Relaxed point defects in GaAl7N8 (Cm)

Each is one defect in a periodic cell, named by the atoms that it adds and removes. Nearby atoms may have rearranged, and its site needn't be the most stable one. Unless it was free, the lattice is the bulk crystal's, which may come from another functional.

Zn in place of one Al atom (Al27Ga4N32Zn, charge +1, atomic moments summing to 1.5 μB), loosely relaxed in r2SCAN:
64
Lattice="-5.009 -6.2308 -5.3956 5.009 -6.2308 5.3956 -5.0095 -6.2308 5.397" pbc="T T T"
Al -5.004 -7.787 -2.692
N -4.383 -9.347 -1.841
Al -2.485 -9.348 -1.806
N -4.419 -6.234 -1.794
Al -2.515 -6.241 -1.78
Al -2.488 -3.102 -1.769
N -6.942 -9.272 -0.061
N -1.962 -12.456 0
Ga -4.993 -9.352 -0.008
N -1.907 -9.347 -0.001
Al -4.998 -6.231 0.005
N -1.957 -6.238 0.015
Ga -0.007 -6.226 0.001
N -1.899 -3.105 0.025
Al 0.004 -3.118 0.005
Zn -7.496 -10.923 0.942
N -4.399 -10.933 0.926
Al -2.499 -10.895 0.912
N 0.498 -10.872 0.924
N -4.399 -7.764 0.923
Al -2.499 -7.796 0.906
N 0.613 -7.817 0.923
Al -2.498 -4.669 0.904
N 0.616 -4.642 0.92
N 0.613 -1.585 0.922
N -6.908 -14.013 2.706
Al -5.008 -14.011 2.701
N -1.896 -14.013 2.7
Al -5.001 -10.9 2.711
N -1.903 -10.9 2.707
Al -0.001 -10.899 2.74
Al -5.006 -7.791 2.704
N -1.896 -7.804 2.692
Al 0.005 -7.791 2.702
N -1.894 -4.67 2.697
Al 0.006 -4.673 2.696
N -6.895 -10.904 2.808
N -4.42 -15.575 3.588
Al -2.522 -15.578 3.553
N -4.386 -12.461 3.562
Al -2.488 -12.462 3.6
N -4.416 -9.341 3.602
Al -2.511 -9.342 3.594
N 0.626 -9.341 3.566
N -4.385 -6.229 3.552
Al -2.489 -6.236 3.561
N 0.601 -6.229 3.589
Al 2.503 -6.226 3.586
N -1.871 -6.307 5.332
Al -5.011 -15.545 5.376
N -1.898 -12.46 5.402
N -1.951 -9.35 5.395
Ga 0.001 -9.345 5.399
Ga -5.015 -6.254 5.372
Al 0.027 -6.228 5.384
Al -2.514 -14 6.329
Al -2.507 -10.907 6.312
N 0.616 -10.934 6.317
Al -2.507 -7.793 6.318
N 0.614 -7.754 6.318
Al 2.512 -7.789 6.306
N -1.895 -14.017 8.107
N -1.897 -10.907 8.097
Al 0.001 -10.904 8.091

Zn in place of one Al atom (Al27Ga4N32Zn, atomic moments summing to 0.8 μB), loosely relaxed in r2SCAN:
64
Lattice="-5.009 -6.2308 -5.3956 5.009 -6.2308 5.3956 -5.0095 -6.2308 5.397" pbc="T T T"
Al -5.001 -7.783 -2.696
N -4.385 -9.343 -1.84
Al -2.487 -9.341 -1.809
N -4.417 -6.226 -1.798
Al -2.508 -6.23 -1.792
Al -2.483 -3.107 -1.787
N -6.963 -9.25 -0.062
N -1.953 -12.45 -0.004
Ga -5.017 -9.357 -0.002
N -1.913 -9.338 -0.007
Al -5.003 -6.227 0.003
N -1.959 -6.236 0.012
Ga -0.007 -6.22 -0.003
N -1.895 -3.101 0.017
Zn -7.495 -10.92 0.911
N -4.398 -10.937 0.922
Al -2.501 -10.89 0.905
N 0.488 -10.845 0.919
N -4.404 -7.76 0.918
Al -2.506 -7.792 0.903
N 0.611 -7.805 0.921
Al -2.496 -4.666 0.902
N 0.615 -4.635 0.921
N 0.622 -1.58 0.92
N -6.905 -14.011 2.701
Al -5.004 -14.008 2.695
N -1.889 -14.006 2.691
Al -5.007 -10.906 2.707
N -1.901 -10.895 2.701
Al 0.003 -10.889 2.73
Al -5.006 -7.786 2.7
N -1.897 -7.8 2.685
Al 0.003 -7.784 2.7
N -1.896 -4.664 2.696
Al 0.004 -4.668 2.698
N -6.887 -10.905 2.81
N -4.379 -6.226 3.55
N -4.42 -15.569 3.586
Al -2.516 -15.564 3.563
N -4.376 -12.462 3.561
Al -2.483 -12.457 3.598
N -4.413 -9.339 3.597
Al -2.508 -9.34 3.594
N 0.628 -9.332 3.563
Al -2.476 -6.234 3.585
N 0.604 -6.224 3.589
Al 2.503 -6.223 3.585
N -1.865 -6.315 5.341
Al -5.016 -15.538 5.378
N -1.898 -12.446 5.4
N -1.953 -9.356 5.394
Al -5 -9.341 5.399
Ga -0.002 -9.341 5.398
Ga -5.001 -6.241 5.378
Al 0.007 -6.239 5.39
Al -2.509 -13.992 6.308
Al -2.503 -10.903 6.303
N 0.619 -10.932 6.315
Al -2.489 -7.786 6.296
N 0.628 -7.756 6.318
Al 2.517 -7.784 6.302
N -1.896 -14.009 8.099
N -1.894 -10.902 8.095
Al 0.006 -10.9 8.091

Zn in place of one Al atom (Al27Ga4N32Zn, charge -1), relaxed in r2SCAN:
64
Lattice="-5.009 -6.2308 -5.3956 5.009 -6.2308 5.3956 -5.0095 -6.2308 5.397" pbc="T T T"
Al -5.004 -7.785 -2.695
N -4.377 -9.345 -1.849
Al -2.489 -9.342 -1.806
N -4.418 -6.229 -1.794
Al -2.506 -6.222 -1.797
Al -2.48 -3.123 -1.791
N -6.931 -9.25 -0.057
Ga -0.011 -12.456 0.002
Ga -5.023 -9.345 -0.002
N -1.919 -9.336 -0.008
Al -0.005 -9.348 0.004
Al -5.003 -6.231 0.006
N -1.958 -6.238 0.016
Ga -0.007 -6.234 -0.002
N -1.899 -3.104 0.022
Zn -7.53 -10.911 0.915
N -4.391 -10.936 0.923
Al -2.49 -10.899 0.906
N 0.47 -10.871 0.924
N -4.392 -7.751 0.927
Al -2.507 -7.797 0.906
N 0.616 -7.819 0.92
Al -2.497 -4.668 0.907
N 0.611 -4.643 0.921
N 0.615 -1.588 0.921
N -6.906 -14.013 2.702
Al -5.006 -14.015 2.702
N -1.892 -14.012 2.69
Al -5.007 -10.905 2.71
N -1.915 -10.898 2.716
Al -0.01 -10.901 2.701
Al -5.004 -7.786 2.701
N -1.893 -7.803 2.688
Al 0.004 -7.795 2.699
N -1.896 -4.669 2.7
Al 0.002 -4.67 2.702
N -6.862 -10.907 2.827
N -4.418 -15.574 3.595
Al -2.507 -15.569 3.594
N -4.372 -12.471 3.565
Al -2.482 -12.463 3.602
N -4.408 -9.335 3.604
Al -2.51 -9.343 3.599
N 0.627 -9.346 3.563
N -4.383 -6.232 3.558
Al -2.48 -6.24 3.599
N 0.6 -6.23 3.582
Al 2.496 -6.233 3.586
N -1.86 -6.331 5.339
N -1.9 -12.445 5.407
N -1.957 -9.359 5.403
Al -5.004 -9.343 5.401
Ga -0.006 -9.344 5.397
Al 0 -6.236 5.393
N 3.034 -6.237 5.383
Al -2.495 -14.016 6.296
Al -2.503 -10.906 6.306
N 0.617 -10.933 6.32
Al -2.496 -7.781 6.294
N 0.619 -7.763 6.324
Al 2.506 -7.784 6.302
N -1.895 -14.017 8.1
N -1.892 -10.906 8.098
Al 0.01 -10.905 8.103
